Relaxed structures: I41/amd Sn(100) on I4/mmm TiGa3(101)

6 cells of Sn(100) on 6 of TiGa3(101), with [001] along [10-1]; the film is strained by −0.8% and −3.6% in the plane and +1.8% along its normal. The learned potential PET-MAD placed the film on the substrate, for up to three pairs of terminations. DFT then relaxed up to 6 Å on each side of the interface, with the rest of the substrate held and the rest of the film rigid, and the same atoms of each slab alone.

The interface (Ga72Sn48Ti24), relaxed in r2SCAN+rVV10:
144
Lattice="0 9.4821 0 -11.2522 0 0 0 0 38.4" pbc="T T F"
Ga -9.376 3.679 7.358
Ga -5.625 3.679 7.358
Ga -1.874 3.679 7.358
Ga -7.5 8.42 7.358
Ga -3.75 8.42 7.358
Ga 0.001 8.42 7.358
Ga -7.503 2.075 8
Ga -3.753 2.075 8
Ga -0.002 2.075 8
Ga -9.379 6.816 8
Ga -5.628 6.816 8
Ga -1.877 6.816 8
Ti -9.378 0.255 8.892
Ti -5.628 0.255 8.892
Ti -1.877 0.255 8.892
Ti -7.503 4.996 8.892
Ti -3.752 4.996 8.892
Ti -0.001 4.996 8.892
Ga -9.377 2.988 9.867
Ga -5.626 2.988 9.867
Ga -1.876 2.988 9.867
Ga -7.502 7.729 9.867
Ga -3.751 7.729 9.867
Ga 0 7.729 9.867
Ga -11.25 0.995 10.646
Ga -7.499 0.995 10.646
Ga -3.749 0.995 10.646
Ga -9.375 5.736 10.646
Ga -5.624 5.736 10.646
Ga -1.873 5.736 10.646
Ga -7.503 3.771 11.514
Ga -3.752 3.771 11.514
Ga -0.001 3.771 11.514
Ga -9.378 8.512 11.514
Ga -5.627 8.512 11.514
Ga -1.876 8.512 11.514
Ti -9.377 1.774 12.369
Ti -5.626 1.774 12.369
Ti -1.875 1.774 12.369
Ti -7.502 6.515 12.369
Ti -3.751 6.515 12.369
Ti 0 6.515 12.369
Ga -9.377 4.515 13.23
Ga -5.626 4.515 13.23
Ga -1.875 4.515 13.23
Ga -7.502 9.256 13.23
Ga -3.751 9.256 13.23
Ga 0 9.256 13.23
Ga -7.502 2.516 14.091
Ga -3.751 2.516 14.091
Ga 0 2.516 14.091
Ga -9.377 7.257 14.091
Ga -5.626 7.257 14.091
Ga -1.875 7.257 14.091
Ga -9.374 0.522 14.938
Ga -5.629 0.526 14.944
Ga -1.876 0.53 14.93
Ga -11.249 5.267 14.943
Ga -7.503 5.263 14.938
Ga -3.749 5.269 14.93
Ti -9.397 3.267 15.829
Ti -5.626 3.272 15.819
Ti -1.859 3.284 15.826
Ti -7.481 8.006 15.828
Ti -3.766 8.024 15.825
Ti 0 8.013 15.819
Ga 0 1.284 16.646
Ga -5.625 6.024 16.647
Ga -7.499 1.273 16.665
Ga -3.754 1.292 16.651
Ga -9.377 6.014 16.662
Ga -1.872 6.034 16.652
Ga -7.518 4.048 17.506
Ga -3.742 4.113 17.501
Ga -9.359 8.785 17.503
Ga -1.885 8.857 17.497
Ga -0.001 4.081 17.592
Ga -5.625 8.814 17.59
Ga -9.399 1.935 18.408
Ga -5.606 1.962 18.384
Ga -1.881 1.998 18.391
Ga -7.478 6.677 18.411
Ga -3.744 6.741 18.391
Ga -0.017 6.707 18.384
Ti -11.229 0.006 19.242
Ti -5.646 4.744 19.256
Ti -3.716 0.064 19.352
Ti -9.317 4.7 19.365
Ti -1.915 4.806 19.353
Ti -7.561 9.442 19.354
Ga -7.49 2.69 19.869
Ga -3.738 2.849 19.884
Ga -9.386 7.426 19.873
Ga -1.879 7.593 19.877
Ga -0.033 2.773 19.969
Ga -5.591 7.513 19.974
Sn -1.549 0.565 21.605
Sn -4.1 5.316 21.627
Sn -6.964 4.44 21.939
Sn -9.928 9.19 21.924
Sn -7.182 1.098 22.095
Sn -9.67 2.845 22.146
Sn -1.645 3.578 22.109
Sn -9.722 5.845 22.111
Sn -7.222 7.579 22.145
Sn -4.004 8.332 22.119
Sn -4.381 1.872 22.238
Sn -1.282 6.591 22.232
Sn -1.409 0.553 24.875
Sn -4.306 5.513 24.897
Sn -7.049 3.985 25.01
Sn -9.869 8.958 25.017
Sn -7.136 0.861 25.06
Sn -4.225 2.392 25.106
Sn -9.887 2.71 25.097
Sn -1.471 3.721 25.076
Sn -9.73 5.861 25.072
Sn -1.516 6.833 25.124
Sn -6.938 7.218 25.081
Sn -4.217 8.757 25.072
Sn -7.058 0.987 28.059
Sn -1.431 0.987 28.059
Sn -9.872 2.243 28.06
Sn -4.246 2.243 28.06
Sn -7.058 4.148 28.059
Sn -1.431 4.148 28.059
Sn -9.872 5.403 28.06
Sn -4.246 5.403 28.06
Sn -7.058 7.309 28.059
Sn -1.431 7.309 28.059
Sn -9.872 8.564 28.06
Sn -4.246 8.564 28.06
Sn -7.059 0.678 31.039
Sn -1.433 0.678 31.039
Sn -9.873 2.558 31.038
Sn -4.247 2.558 31.038
Sn -7.059 3.838 31.039
Sn -1.433 3.838 31.039
Sn -9.873 5.719 31.038
Sn -4.247 5.719 31.038
Sn -7.059 6.999 31.039
Sn -1.433 6.999 31.039
Sn -9.873 8.88 31.038
Sn -4.247 8.88 31.038

The strained slab of I41/amd Sn(100) alone (Sn48), relaxed in r2SCAN+rVV10:
48
Lattice="0 9.4821 0 -11.2522 0 0 0 0 22.4" pbc="T T F"
Sn -7.047 0.84 6.787
Sn -1.421 0.841 6.784
Sn -9.86 2.43 6.785
Sn -4.234 2.43 6.784
Sn -7.047 4.001 6.784
Sn -1.421 4.001 6.788
Sn -9.861 5.59 6.784
Sn -4.234 5.59 6.784
Sn -7.047 7.162 6.786
Sn -1.421 7.161 6.786
Sn -9.86 8.751 6.782
Sn -4.234 8.751 6.782
Sn -7.047 0.86 9.688
Sn -1.421 0.86 9.686
Sn -9.86 2.41 9.686
Sn -4.234 2.41 9.686
Sn -7.047 4.02 9.686
Sn -1.421 4.021 9.688
Sn -9.859 5.571 9.686
Sn -4.234 5.571 9.686
Sn -7.047 7.181 9.687
Sn -1.42 7.181 9.688
Sn -9.86 8.732 9.685
Sn -4.233 8.731 9.685
Sn -7.045 1.006 12.69
Sn -1.419 1.006 12.69
Sn -9.86 2.262 12.69
Sn -4.233 2.262 12.69
Sn -7.045 4.167 12.69
Sn -1.419 4.167 12.69
Sn -9.86 5.423 12.69
Sn -4.233 5.423 12.69
Sn -7.045 7.328 12.69
Sn -1.419 7.328 12.69
Sn -9.86 8.583 12.69
Sn -4.233 8.583 12.69
Sn -7.047 0.697 15.669
Sn -1.421 0.697 15.669
Sn -9.86 2.578 15.668
Sn -4.234 2.578 15.668
Sn -7.047 3.858 15.669
Sn -1.421 3.858 15.669
Sn -9.86 5.739 15.668
Sn -4.234 5.739 15.668
Sn -7.047 7.018 15.669
Sn -1.421 7.018 15.669
Sn -9.86 8.899 15.668
Sn -4.234 8.899 15.668

The interface (Ga72Sn48Ti24), relaxed in r2SCAN+rVV10:
144
Lattice="0 9.4821 0 -11.2522 0 0 0 0 38.4" pbc="T T F"
Ga -7.503 0.66 7.178
Ga -3.752 0.66 7.178
Ga -0.001 0.66 7.178
Ga -9.378 5.401 7.178
Ga -5.627 5.401 7.178
Ga -1.877 5.401 7.178
Ti -7.502 3.54 8.012
Ti -3.751 3.54 8.012
Ti 0 3.54 8.012
Ti -9.377 8.281 8.012
Ti -5.626 8.281 8.012
Ti -1.876 8.281 8.012
Ga -9.378 1.606 8.715
Ga -5.627 1.606 8.715
Ga -1.876 1.606 8.715
Ga -7.502 6.347 8.715
Ga -3.752 6.347 8.715
Ga -0.001 6.347 8.715
Ga -9.373 4.318 9.707
Ga -5.622 4.318 9.707
Ga -1.871 4.318 9.707
Ga -11.248 9.059 9.707
Ga -7.497 9.059 9.707
Ga -3.747 9.059 9.707
Ga -11.249 2.28 10.522
Ga -7.499 2.28 10.522
Ga -3.748 2.28 10.522
Ga -9.374 7.021 10.522
Ga -5.623 7.021 10.522
Ga -1.873 7.021 10.522
Ti -9.377 0.286 11.428
Ti -5.626 0.286 11.428
Ti -1.875 0.286 11.428
Ti -7.502 5.028 11.428
Ti -3.751 5.028 11.428
Ti 0 5.028 11.428
Ga -9.377 3.032 12.264
Ga -5.626 3.032 12.264
Ga -1.875 3.032 12.264
Ga -7.502 7.773 12.264
Ga -3.751 7.773 12.264
Ga 0 7.773 12.264
Ga -7.502 1.032 13.126
Ga -3.751 1.032 13.126
Ga 0 1.032 13.126
Ga -9.377 5.773 13.126
Ga -5.626 5.773 13.126
Ga -1.875 5.773 13.126
Ga -7.502 3.773 13.987
Ga -3.751 3.773 13.987
Ga 0 3.773 13.987
Ga -9.377 8.514 13.987
Ga -5.626 8.514 13.987
Ga -1.875 8.514 13.987
Ti -9.373 1.783 14.856
Ti -5.63 1.782 14.855
Ti -1.871 1.786 14.866
Ti -7.505 6.527 14.867
Ti -3.746 6.523 14.855
Ti 0 6.524 14.854
Ga -9.374 4.519 15.714
Ga -5.636 4.527 15.719
Ga -1.865 4.521 15.714
Ga -11.251 9.258 15.714
Ga -7.509 9.261 15.716
Ga -3.738 9.266 15.718
Ga -11.221 2.541 16.584
Ga -7.512 2.569 16.571
Ga -3.767 2.565 16.566
Ga -9.405 7.283 16.587
Ga -5.609 7.303 16.566
Ga -1.857 7.306 16.568
Ga -9.409 0.533 17.409
Ga -5.617 0.509 17.409
Ga -1.841 0.547 17.43
Ga -11.216 5.273 17.408
Ga -7.535 5.288 17.438
Ga -3.756 5.252 17.411
Ti -5.676 3.217 18.346
Ti -1.845 3.254 18.259
Ti -7.527 7.992 18.269
Ti -3.693 7.957 18.329
Ti -9.347 3.293 18.36
Ti -0.026 8.039 18.368
Ga -7.49 1.25 19.103
Ga -3.777 1.3 19.143
Ga -5.596 6.039 19.149
Ga -1.875 5.992 19.096
Ga -11.239 1.466 19.234
Ga -9.393 6.203 19.238
Ga -3.752 4.102 19.914
Ga -5.6 8.839 19.909
Ga -11.225 4.416 19.961
Ga -7.511 4.482 20.024
Ga -9.39 9.175 19.96
Ga -1.872 9.227 20.004
Sn -5.767 2.232 21.305
Sn -3.577 6.974 21.29
Sn -8.807 6.715 22.246
Sn -0.038 8.489 22.171
Sn -3.396 0.55 22.305
Sn -8.416 0.905 22.31
Sn -0.486 1.988 22.258
Sn -9.268 3.742 22.254
Sn -5.917 5.27 22.329
Sn -0.908 5.656 22.286
Sn -2.992 3.6 22.469
Sn -6.311 8.337 22.476
Sn -6.136 2.235 25.236
Sn -0.337 2.27 25.238
Sn -8.775 3.704 25.242
Sn -0.442 5.385 25.242
Sn -8.931 6.85 25.239
Sn -3.21 6.831 25.232
Sn -0.464 8.543 25.221
Sn -8.93 0.49 25.252
Sn -3.144 0.526 25.267
Sn -3.416 3.642 25.305
Sn -6.058 5.476 25.285
Sn -5.943 8.667 25.304
Sn -8.871 0.759 28.258
Sn -3.245 0.759 28.258
Sn -6.059 2.015 28.258
Sn -0.433 2.015 28.258
Sn -8.871 3.92 28.258
Sn -3.245 3.92 28.258
Sn -6.059 5.176 28.258
Sn -0.433 5.176 28.258
Sn -8.871 7.081 28.258
Sn -3.245 7.081 28.258
Sn -6.059 8.336 28.258
Sn -0.433 8.336 28.258
Sn -8.873 0.45 31.237
Sn -3.247 0.45 31.237
Sn -6.06 2.331 31.236
Sn -0.434 2.331 31.236
Sn -8.873 3.611 31.237
Sn -3.247 3.611 31.237
Sn -6.06 5.492 31.236
Sn -0.434 5.492 31.236
Sn -8.873 6.772 31.237
Sn -3.247 6.772 31.237
Sn -6.06 8.652 31.236
Sn -0.434 8.652 31.236
